Relaxed structures from a DFT study of randomly placed interstitial C atoms in Ta (Im-3m); 12.0 per 100 lattice sites

They can include metastable forms, forms that only their symmetry keeps from distorting, and reference structures, such as a clean host or a free molecule. Many lattices were held, and may come from another functional. Learned potentials proposed many of the starting structures, and made any amorphous part.

A periodic cell (24 C and 200 Ta atoms), relaxed in PBEsol with the lattice free:
224
Lattice="-3.2593 -6.699 -13.4781 3.2827 -13.4739 6.7709 -14.672 -1.6712 5.0538" pbc="T T T"
Ta -4.861 -8.417 -11.758
C -3.34 -6.868 -11.714
Ta -6.554 -10.07 -10.073
Ta -3.301 -10.068 -10.03
Ta -6.566 -6.766 -10.025
Ta -3.309 -6.787 -9.656
Ta -1.679 -11.767 -8.462
Ta -1.517 -15.153 -8.392
Ta -8.167 -11.682 -8.444
Ta -4.829 -11.695 -8.35
Ta -14.575 -8.432 -8.376
Ta -8.202 -8.363 -8.419
Ta -11.471 -8.331 -8.379
Ta -4.953 -8.434 -8.306
Ta -5.013 -5.1 -8.287
Ta -3.208 -16.854 -7.068
Ta -9.746 -10.023 -6.852
Ta -6.219 -16.803 -6.756
Ta -9.882 -13.399 -6.804
Ta -6.398 -13.363 -6.817
Ta -13.092 -10.406 -6.803
C -13.036 -8.363 -6.755
Ta -3.196 -13.468 -6.714
Ta -12.991 -13.375 -6.657
Ta -16.367 -10.108 -6.66
Ta -6.51 -10.067 -6.732
Ta -3.233 -10.086 -6.705
Ta -9.795 -6.668 -6.702
Ta -6.581 -6.735 -6.673
Ta -3.299 -6.667 -6.681
Ta -8.044 -15.165 -5.689
C -11.422 -13.45 -5.177
Ta -8.106 -11.758 -5.177
Ta -11.451 -8.398 -5.205
Ta -1.557 -8.368 -5.202
Ta -11.568 -15.49 -5.138
Ta -1.617 -15.282 -5.057
Ta -4.721 -15.235 -5.078
Ta -4.823 -11.801 -5.106
Ta -11.359 -11.404 -5.071
Ta -8.12 -8.466 -5.119
Ta -14.535 -8.409 -5.086
Ta -4.861 -8.398 -5.082
Ta -1.671 -4.862 -5.13
Ta -1.633 -18.651 -4.978
Ta -7.936 -18.487 -4.967
Ta -4.734 -18.472 -4.987
C -3.141 -16.893 -5.027
Ta -14.724 -15.117 -5.046
Ta -14.701 -11.78 -4.991
Ta -1.654 -11.757 -4.977
Ta -5.042 -5.048 -4.996
Ta -8.2 -5.013 -4.937
Ta -9.747 -13.615 -3.812
Ta -9.656 -16.76 -3.722
C -8.098 -15.143 -3.69
Ta -6.55 -13.55 -3.521
Ta -12.923 -13.446 -3.516
Ta -6.431 -10.218 -3.511
Ta -3.249 -10.038 -3.5
Ta -12.862 -6.731 -3.459
Ta -3.273 -6.649 -3.455
Ta -3.332 -3.218 -3.467
Ta 0.051 -16.942 -3.358
Ta -6.534 -16.716 -3.385
Ta -9.755 -10.161 -3.427
Ta -6.471 -20.159 -3.286
Ta -9.757 -20.088 -3.274
Ta -13.169 -16.855 -3.251
Ta -3.218 -13.484 -3.298
Ta -16.2 -10.097 -3.252
Ta -13.094 -10.039 -3.305
Ta -9.625 -7.024 -3.277
Ta -6.549 -6.772 -3.34
Ta -16.333 -6.578 -3.279
C -9.722 -4.977 -3.326
Ta -6.554 -3.248 -3.305
Ta -0.126 -13.433 -3.224
Ta -3.378 -16.938 -2.999
Ta -4.839 -8.425 -1.872
Ta -8.208 -11.956 -1.769
Ta -4.854 -11.8 -1.822
Ta -8.133 -8.881 -1.78
Ta -1.511 -8.268 -1.809
Ta -4.918 -4.968 -1.753
Ta -1.556 -5.045 -1.802
Ta -8.161 -4.779 -1.771
Ta -1.675 -1.766 -1.763
Ta -8.168 -18.286 -1.663
C -9.841 -16.75 -1.65
Ta -1.697 -15.458 -1.652
Ta -11.347 -15.125 -1.703
Ta -8.368 -15.094 -1.684
Ta -14.693 -14.788 -1.7
C -9.821 -13.478 -1.708
C -1.69 -13.409 -1.671
Ta -14.61 -12.053 -1.684
Ta -11.327 -11.892 -1.706
Ta -1.617 -11.349 -1.725
C -14.631 -10.029 -1.708
Ta -11.356 -8.472 -1.696
Ta -14.6 -7.989 -1.73
C -8.072 -6.824 -1.697
C -0.004 -6.644 -1.717
Ta -14.186 -5.069 -1.743
Ta -11.242 -5.046 -1.716
Ta -11.402 -18.331 -1.571
C -14.739 -16.823 -1.636
Ta -5.006 -15.104 -1.638
Ta -14.48 -18.849 -1.489
Ta -4.999 -18.556 -1.526
Ta -6.454 -10.167 -0.404
Ta -3.277 -6.691 -0.389
Ta -3.299 -13.371 -0.153
Ta -13.047 -10.058 -0.166
Ta -6.523 -6.788 -0.165
Ta -3.254 -9.961 -0.084
Ta -9.617 -6.808 -0.089
Ta -3.292 -3.378 -0.056
Ta -9.716 -19.79 0.039
Ta -13.214 -16.536 -0.046
Ta -0.203 -13.611 -0.017
Ta -6.614 -13.452 0.031
Ta -9.765 -10.154 -0.011
Ta -0.023 -9.965 0.002
Ta -12.828 -6.697 0.01
Ta -0.056 -3.367 0.002
C -12.969 -18.565 0.103
Ta -3.455 -16.866 0.074
Ta -6.448 -3.345 0.081
Ta -13.058 -20.626 0.158
Ta -6.581 -16.652 0.176
Ta -0.334 -16.743 0.238
Ta -12.928 -13.437 0.171
Ta -9.715 -3.693 0.162
C -8.122 -15.051 0.323
Ta -0.024 -6.639 0.349
Ta -9.627 -16.678 0.422
Ta -9.787 -13.521 0.403
Ta -14.636 -8.302 1.283
Ta -4.98 -11.592 1.437
Ta -1.678 -11.696 1.622
Ta -14.624 -11.642 1.608
Ta -8.033 -8.507 1.647
Ta -4.869 -8.395 1.65
Ta -11.462 -18.46 1.711
C -0.085 -15.091 1.706
Ta -2.13 -15.03 1.736
Ta -4.928 -14.943 1.749
Ta -8.064 -11.632 1.746
Ta -11.423 -11.353 1.735
C -6.49 -10.023 1.656
Ta -11.34 -8.35 1.672
Ta -1.721 -8.32 1.728
C -3.3 -6.75 1.669
Ta -11.373 -5.12 1.743
Ta -8.012 -5.149 1.723
Ta -4.822 -5.133 1.658
Ta -1.769 -5.084 1.747
Ta -14.601 -5.036 1.665
Ta -4.872 -1.713 1.729
C -11.447 -13.4 1.814
Ta -8.17 -1.654 1.767
Ta -7.963 -18.465 1.9
Ta -11.483 -15.45 1.881
Ta -8.097 -14.917 2.333
Ta 0.051 -13.483 3.227
Ta -13.063 -13.452 3.3
C 1.626 -11.887 3.32
Ta 0.081 -10.253 3.332
Ta -13.129 -6.701 3.327
Ta -9.714 -6.707 3.324
Ta -12.984 -3.46 3.308
Ta -9.88 -13.358 3.42
Ta -3.232 -10.114 3.376
Ta -6.488 -6.747 3.372
Ta 0.001 -6.734 3.399
Ta -9.729 -3.409 3.393
Ta -6.485 -3.357 3.36
Ta -13.112 -16.926 3.508
Ta -9.645 -16.798 3.514
Ta -3.316 -13.296 3.49
C -4.814 -11.679 3.477
Ta -9.844 -9.981 3.511
Ta -13.068 -9.847 3.49
Ta -6.384 -16.381 3.563
Ta -6.385 -13.216 3.623
Ta -6.4 -10.148 3.693
Ta -3.222 -6.72 3.716
Ta -14.619 -1.855 4.754
Ta -11.295 -15.164 5.025
Ta -11.449 -12.029 5.039
Ta -1.574 -11.873 5.03
Ta -8.219 -8.362 5.037
Ta -4.841 -8.392 5.021
Ta -1.508 -8.414 5.011
Ta -11.458 -5.057 5.015
Ta -8.098 -5.073 4.969
C -12.968 -18.486 5.054
Ta -1.646 -15.143 5.102
Ta -8.234 -11.735 5.149
C -11.488 -9.981 5.051
Ta -11.449 -7.958 5.098
Ta -8.018 -15.047 5.364
Ta -4.872 -15.029 5.387
Ta 1.642 -11.956 5.36
Ta -4.705 -11.685 5.528
Ta -13.133 -13.578 6.338
Ta -12.712 -16.927 6.61
Ta -13.005 -10.115 6.707
Ta -9.955 -10.128 6.651
Ta -6.651 -10.114 6.668
Ta -9.657 -16.823 6.848
Ta -0.009 -13.613 6.788
Ta -9.773 -13.479 6.817
C -6.443 -15.113 6.937
Ta -3.134 -13.502 6.905
Ta -13.092 -6.593 6.859
Ta -6.534 -13.075 6.978
Ta -11.433 -15.124 8.436
Ta -11.515 -11.955 8.428
Ta -8.049 -15.135 8.49
Ta -8.299 -11.78 8.54
Ta -9.71 -13.54 10.133

A periodic cell (24 C and 200 Ta atoms), relaxed in PBEsol with the lattice free:
224
Lattice="0.0198 -6.6879 -13.1748 -13.503 -6.6822 3.3108 -6.7237 13.3398 -6.5594" pbc="T T T"
Ta -8.327 4.961 -18.096
Ta -6.793 6.707 -16.461
Ta -10.281 -0.146 -16.374
C -11.828 3.235 -16.379
Ta -13.878 3.291 -16.431
Ta -9.769 3.294 -16.355
Ta -6.649 3.281 -16.369
Ta -6.71 -0.204 -16.343
Ta -8.366 -1.761 -14.857
C -10.377 -1.729 -14.872
Ta -11.922 1.628 -14.85
Ta -18.575 -1.664 -14.801
Ta -15.337 -1.689 -14.845
Ta -4.972 1.186 -14.784
Ta -8.422 1.403 -14.774
C -5.067 3.23 -14.788
Ta -11.809 4.805 -14.823
Ta -12.35 -1.829 -14.668
C -6.378 -1.846 -14.749
Ta -15.378 1.677 -14.729
Ta -8.35 5.034 -14.722
Ta -5.237 5.268 -14.667
Ta -4.404 -1.678 -14.633
Ta -18.438 1.814 -14.465
Ta -9.828 -3.303 -13.269
Ta -6.689 2.949 -13.315
Ta -10.005 3.115 -13.258
Ta -10.136 -0.225 -13.238
Ta -3.232 -6.743 -13.093
Ta -13.439 -6.554 -13.112
C -11.896 -3.364 -13.144
Ta -6.555 -3.387 -13.125
Ta -17.055 -3.329 -13.075
Ta -6.705 -0.268 -13.138
Ta -16.931 -0.088 -13.132
Ta -13.632 3.101 -13.062
C -6.817 4.993 -13.129
Ta -10.186 6.516 -13.114
Ta -6.856 7.048 -13.113
Ta -13.943 -3.514 -12.953
Ta -3.118 -3.431 -13.04
Ta -13.664 0.006 -13.025
Ta -3.232 0.007 -12.846
Ta -6.64 -6.666 -12.718
Ta -16.873 3.483 -12.682
Ta -8.461 -8.309 -11.552
Ta -11.741 -8.239 -11.629
Ta -11.479 -4.894 -11.6
Ta -11.821 -1.793 -11.556
Ta -8.416 4.841 -11.619
Ta -5.214 4.947 -11.605
Ta -1.595 -5.031 -11.508
Ta -8.337 -1.772 -11.451
C -13.519 1.548 -11.461
Ta -11.467 1.452 -11.532
Ta -8.442 1.478 -11.484
C -3.346 1.661 -11.475
Ta -11.763 4.318 -11.519
C -11.804 6.286 -11.511
Ta -8.583 8.268 -11.547
Ta -4.957 -8.5 -11.373
Ta -14.957 -8.299 -11.414
Ta -15.549 -5.131 -11.372
C -13.508 -5.053 -11.425
Ta -8.358 -4.997 -11.392
Ta -4.92 -5.03 -11.394
Ta -4.957 -1.776 -11.433
Ta -15.339 -1.685 -11.425
Ta -15.571 1.55 -11.378
Ta -5.399 1.528 -11.45
Ta -18.62 1.707 -11.434
Ta -15.102 5.005 -11.337
Ta -10.243 -10.086 -10.201
Ta -3.392 3.237 -10.002
Ta -6.851 6.587 -9.995
Ta -13.366 -13.264 -9.903
C -11.818 -11.696 -9.943
Ta -13.321 -10.054 -9.895
Ta -3.351 -6.748 -9.852
Ta -13.344 -6.619 -9.9
Ta -13.452 -3.385 -9.901
Ta -3.312 -3.367 -9.854
Ta -13.522 -0.056 -9.896
Ta -3.31 0.052 -9.884
Ta -6.867 3.273 -9.885
Ta -10.232 6.423 -9.946
Ta -13.343 6.569 -9.858
Ta -6.677 9.596 -9.939
Ta -10.026 -6.691 -9.825
Ta -17.062 -3.475 -9.789
Ta -6.671 -3.396 -9.786
Ta -10.002 -3.339 -9.798
Ta -16.945 -0.082 -9.755
Ta -10.075 -0.14 -9.817
Ta -6.746 -0.111 -9.81
Ta -13.562 3.084 -9.845
Ta -10.033 3.176 -9.765
Ta -6.732 -6.726 -9.742
Ta -16.877 3.408 -9.735
Ta -5.134 5.013 -8.643
Ta -8.506 8.182 -8.566
Ta -1.772 -4.993 -8.284
Ta -11.787 -1.74 -8.286
Ta -4.963 -1.662 -8.267
Ta -1.674 -1.702 -8.284
Ta -11.835 1.619 -8.3
Ta -5 1.8 -8.311
C -10.134 -9.978 -8.158
Ta -15.014 -8.382 -8.171
Ta -11.69 -8.378 -8.203
Ta -5.036 -5.082 -8.18
Ta -11.725 -5.036 -8.207
Ta -8.338 -5.028 -8.153
Ta -15.219 -1.721 -8.237
Ta -18.476 1.646 -8.226
Ta -15.249 1.573 -8.229
Ta -8.427 1.602 -8.163
Ta -8.483 4.924 -8.231
Ta -11.665 8.347 -8.229
Ta -5.083 8.274 -8.233
Ta -8.201 11.539 -8.217
Ta -8.555 -8.417 -8.138
Ta -14.791 -4.976 -8.139
Ta -8.36 -1.591 -8.123
Ta -11.889 4.886 -8.091
Ta -18.571 4.987 -8.11
Ta -15.082 5.009 -8.119
Ta -3.207 0.144 -6.77
Ta -16.93 0.034 -6.656
Ta -6.367 0.201 -6.697
Ta -16.805 6.704 -6.702
Ta -13.441 -6.754 -6.576
Ta -3.361 -3.331 -6.619
Ta -0.036 -3.327 -6.592
Ta -6.548 -3.216 -6.573
Ta -13.519 -0.057 -6.603
C -8.4 0.027 -6.558
Ta -10.438 0.056 -6.647
Ta -16.874 3.318 -6.563
Ta -6.655 3.448 -6.572
Ta -3.479 3.524 -6.575
C -13.518 4.987 -6.561
C -5.139 5.064 -6.609
Ta -6.814 6.608 -6.551
Ta -13.461 7.048 -6.627
Ta -6.802 9.824 -6.561
Ta -13.521 -9.951 -6.51
Ta -6.662 -6.828 -6.513
Ta -10.038 -6.592 -6.455
Ta -10.038 -3.417 -6.542
Ta -13.491 -3.138 -6.521
Ta -13.545 2.931 -6.539
Ta -10.165 3.323 -6.526
C -20.184 4.934 -6.538
Ta -10.048 6.697 -6.541
C -8.387 8.242 -6.547
Ta -9.938 9.859 -6.502
C -4.871 -3.079 -5.078
Ta -4.756 -1.109 -5.08
Ta -15.24 8.353 -5.059
Ta -5.004 -5.064 -4.977
Ta -15.598 -1.589 -4.99
Ta -8.403 -1.588 -4.999
C -13.55 -1.486 -5.002
Ta -8.469 1.693 -5.049
Ta -18.584 5.013 -5.012
Ta -15.163 5.028 -5.017
Ta -11.992 5.016 -4.975
Ta -12.176 -5.004 -4.899
C -10.1 -4.988 -4.94
Ta -15.142 -4.912 -4.875
Ta -1.547 -1.735 -4.866
Ta -11.49 -1.574 -4.938
Ta -15.339 1.658 -4.888
Ta -8.46 4.941 -4.859
Ta -5.124 8.324 -4.907
Ta -11.833 -8.263 -4.836
Ta -8.042 -4.831 -4.817
Ta -11.812 1.685 -4.828
Ta -4.782 1.841 -4.82
Ta -11.77 8.41 -4.81
Ta -5.044 5.028 -4.584
Ta -8.399 8.184 -4.526
Ta -6.668 0.155 -3.629
Ta -10.309 -3.382 -3.4
Ta -3.35 -3.3 -3.394
Ta -6.226 -3.064 -3.366
Ta -13.55 -2.87 -3.351
Ta -13.542 0.07 -3.361
Ta -13.55 -6.966 -3.261
Ta -10.091 -6.553 -3.328
C -8.268 -3.174 -3.319
Ta -17.103 0.009 -3.267
Ta -10.032 0.135 -3.28
Ta -13.663 3.281 -3.321
Ta -16.974 3.355 -3.286
Ta -3.078 3.708 -3.283
Ta -13.671 6.701 -3.294
Ta -16.986 6.757 -3.328
C -13.626 -4.91 -3.242
C -3.252 1.693 -3.24
Ta -6.656 3.323 -3.19
Ta -10.18 3.362 -3.242
Ta -3.204 -0.319 -3.133
Ta -11.931 -4.925 -1.783
Ta -8.374 -4.816 -1.785
Ta -8.23 -1.563 -1.754
Ta -15.187 -4.878 -1.666
Ta -15.156 -1.45 -1.696
Ta -11.748 -1.463 -1.676
Ta -8.204 1.593 -1.657
Ta -15.324 1.734 -1.702
Ta -1.664 1.745 -1.679
C -6.592 0.044 -1.59
Ta -4.901 1.575 -1.64
Ta -11.838 1.763 -1.578
Ta -5.041 -1.53 -1.45
Ta -10.093 -3.187 -0.158
Ta -13.539 -6.367 -0.056
Ta -13.474 -3.146 -0.113
Ta -16.739 0.035 -0.081
Ta -6.674 -3.291 -0.002
Ta -9.995 0.046 -0.043
Ta -11.776 -4.931 1.176

A periodic cell (24 C and 200 Ta atoms), relaxed in PBEsol with the lattice free:
224
Lattice="0 -6.7123 12.9992 -0.0004 -13.5174 -6.5462 16.8734 0.0005 0.0003" pbc="T T T"
Ta 6.81 -13.542 -6.467
Ta 13.644 -13.562 -6.427
Ta 4.992 -11.874 -5.29
Ta 11.783 -12.173 -4.954
Ta 1.785 -11.944 -4.998
Ta 15.244 -11.58 -4.965
Ta 8.431 -11.818 -4.895
C 15.194 -13.606 -4.842
C 13.672 -8.248 -3.512
Ta 16.867 -13.643 -3.366
Ta 13.611 -10.303 -3.371
Ta 13.505 -13.613 -3.277
Ta 3.428 -13.517 -3.275
Ta 3.301 -10.351 -3.291
Ta 0.023 -10.158 -3.262
Ta 10.263 -9.978 -3.331
Ta 6.597 -6.909 -3.324
Ta 10.142 -13.46 -3.188
Ta 6.637 -13.376 -3.188
C 4.996 -11.862 -3.246
Ta 10.146 -6.737 -3.228
Ta 6.575 -10.232 -3.127
Ta 15.226 -4.905 -2.031
Ta 15.16 -8.09 -1.918
C 15.292 -10.131 -1.758
Ta 12.365 -8.299 -1.753
C 11.868 -13.472 -1.711
Ta 15.302 -12.192 -1.691
Ta 1.623 -11.892 -1.672
Ta 11.93 -11.433 -1.681
C 6.436 -8.509 -1.682
Ta 8.429 -8.475 -1.662
C 10.406 -8.4 -1.672
Ta 5.182 -4.981 -1.718
Ta 1.712 -15.274 -1.638
Ta 15.193 -15.274 -1.604
Ta 5.05 -15.181 -1.572
Ta 8.409 -11.711 -1.638
Ta 4.458 -8.493 -1.649
Ta 1.594 -8.279 -1.601
Ta 1.635 -5.102 -1.613
Ta 8.391 -5.055 -1.644
Ta 11.783 -4.968 -1.649
C 6.795 -3.553 -1.634
Ta 11.59 -15.466 -1.508
Ta 8.477 -15.108 -1.533
Ta 4.859 -11.824 -1.22
Ta 13.492 -13.673 -0.163
Ta 10.32 -13.141 -0.094
Ta 13.8 -10.063 -0.141
Ta 16.819 -10.092 -0.123
Ta 6.717 -6.902 -0.101
Ta 10.238 -6.815 -0.074
Ta 0.005 -16.892 0.032
Ta 6.743 -16.865 0.011
C 10.06 -15.191 0.043
Ta 0.054 -13.652 -0.033
Ta 3.203 -13.631 -0.004
Ta 6.604 -10.083 0.024
Ta 10.264 -10.034 -0.041
C 1.601 -6.718 -0.049
Ta 16.429 -6.611 -0.02
C 15.049 -4.953 -0.001
Ta 13.5 -3.458 0.008
Ta 16.751 -3.485 -0.043
Ta 3.389 -3.45 -0.007
Ta 10.163 -3.309 -0.047
Ta 3.348 -0.477 -0.037
Ta 10.071 -0.118 -0.046
Ta 13.482 -16.881 0.12
Ta 6.682 -13.436 0.065
Ta 3.053 -10.072 0.087
Ta 3.625 -6.543 0.149
Ta 13.509 -6.546 0.062
Ta 16.79 -0.063 0.106
Ta 6.904 -3.374 0.409
Ta 12.399 -11.891 1.477
Ta 15.357 -11.938 1.515
Ta 8.417 -11.739 1.54
Ta 8.497 -8.497 1.546
Ta 1.689 -15.272 1.626
Ta 15.191 -15.262 1.645
Ta 5.014 -15.203 1.626
Ta 11.723 -15.236 1.578
Ta 8.468 -15.096 1.581
Ta 1.555 -11.84 1.626
C 6.411 -11.796 1.572
C 10.417 -11.736 1.582
Ta 11.993 -8.445 1.643
Ta 1.547 -8.273 1.556
Ta 8.543 -5.208 1.633
Ta 1.397 -5.149 1.564
Ta 11.72 -5.005 1.64
Ta 4.426 -11.801 1.726
Ta 5.014 -8.44 1.667
Ta 15.12 -8.435 1.7
C 3.437 -5.005 1.687
Ta 15.164 -2.101 1.721
Ta 1.648 -1.819 1.695
Ta 5.113 -1.706 1.748
Ta 11.794 -1.713 1.672
Ta 8.479 -1.587 1.749
Ta 5.488 -5.084 1.781
Ta 15.133 -4.997 2.042
Ta 10.181 -13.429 3.123
Ta 10.216 -10.217 3.107
Ta 3.399 -16.875 3.197
Ta 16.859 -16.903 3.204
Ta 6.745 -16.844 3.209
Ta 0.012 -13.539 3.208
Ta 6.671 -13.41 3.186
Ta 13.703 -10.518 3.224
Ta 6.698 -10.197 3.153
Ta 16.844 -10.115 3.172
C 13.532 -8.475 3.228
Ta 6.919 -6.832 3.243
Ta 9.991 -3.38 3.195
Ta 10.091 -16.888 3.295
Ta 13.465 -16.876 3.284
Ta 3.289 -13.591 3.317
Ta 13.603 -13.632 3.255
Ta 10.211 -6.827 3.277
Ta 3.394 -6.7 3.253
Ta 16.752 -6.723 3.294
Ta 3.414 -3.452 3.251
Ta 3.278 -9.86 3.363
Ta 13.275 -6.465 3.436
Ta 0.062 -3.391 3.418
Ta 13.399 -3.355 3.367
Ta 6.832 -3.263 3.401
Ta 1.785 -18.672 4.818
Ta 5.022 -18.59 4.814
Ta 15.132 -18.57 4.816
Ta 5.129 -15.163 4.787
Ta 8.433 -15.154 4.806
Ta 11.793 -15.17 4.831
Ta 1.582 -15.14 4.827
Ta 11.829 -11.894 4.825
Ta 8.453 -11.847 4.778
Ta 15.254 -11.824 4.82
Ta 1.756 -11.693 4.76
Ta 11.954 -8.798 4.756
Ta 8.503 -8.504 4.821
Ta 15.085 -8.427 4.829
Ta 1.29 -8.308 4.847
Ta 8.43 -18.56 4.857
Ta 11.796 -18.576 4.856
Ta 15.281 -15.231 4.881
Ta 5.025 -11.752 4.852
Ta 5.424 -8.381 4.863
C 3.363 -8.272 4.86
C 11.733 -6.77 4.945
Ta 8.415 -5.136 4.859
Ta 1.683 -5.03 4.908
Ta 5.159 -5.035 4.914
Ta 15.125 -4.986 5.02
Ta 11.683 -4.726 4.966
C 3.325 -18.654 6.345
Ta 3.315 -16.592 6.335
Ta 0.092 -17.204 6.362
Ta 6.842 -16.884 6.385
C 0.016 -15.164 6.438
Ta 10.062 -13.462 6.407
Ta 13.558 -13.399 6.352
Ta 0.046 -13.119 6.36
Ta 10.106 -10.181 6.446
Ta 6.861 -10.137 6.393
Ta 3.25 -9.847 6.445
Ta 3.441 -6.685 6.382
Ta 13.392 -16.859 6.463
Ta 10.166 -16.845 6.53
Ta 3.498 -13.506 6.477
Ta 6.687 -13.506 6.505
Ta 0.088 -10.055 6.521
Ta 13.552 -10.126 6.475
Ta 10.179 -6.793 6.469
Ta 6.841 -6.705 6.52
Ta 13.376 -6.714 6.485
Ta 16.752 -6.582 6.504
Ta 3.421 -3.391 6.525
Ta 9.944 -3.741 6.685
Ta 1.598 -15.122 8
Ta 15.252 -15.11 7.963
Ta 8.467 -11.865 8.02
Ta 11.717 -11.682 7.978
Ta 15.261 -11.619 7.986
Ta 5.011 -11.474 7.995
C 1.718 -9.961 8.031
Ta 5.074 -8.321 8.047
Ta 15.187 -8.303 8.047
C 11.834 -16.841 8.066
Ta 5.05 -15.565 8.084
Ta 8.436 -15.167 8.095
Ta 11.951 -14.806 8.104
C 5.073 -13.525 8.066
Ta 1.782 -12.021 8.074
Ta 8.51 -8.38 8.067
Ta 11.812 -8.418 8.101
Ta 1.661 -7.913 8.09
Ta 8.355 -5.125 8.243
Ta 1.699 -4.984 8.165
Ta 5.101 -5.013 8.154
Ta 15.139 -5.009 8.182
Ta 11.802 -5.068 8.253
Ta 6.843 -10.096 9.329
Ta 13.477 -12.915 9.537
Ta 0.103 -9.989 9.543
Ta 0.068 -13.386 9.614
Ta 3.443 -13.431 9.614
Ta 13.512 -9.956 9.599
Ta 3.23 -9.974 9.684
Ta 6.754 -6.694 9.702
Ta 13.531 -6.679 9.723
Ta 10.143 -10.006 9.789
Ta 3.428 -6.794 9.838
Ta 10.144 -6.812 9.846
Ta 16.762 -6.63 9.769
C 3.358 -8.56 11.305
Ta 1.308 -8.442 11.349
Ta 15.179 -8.389 11.345
Ta 5.393 -8.563 11.351
Ta 8.142 -8.503 11.377
C 10.158 -8.413 11.385
Ta 12.189 -8.373 11.379
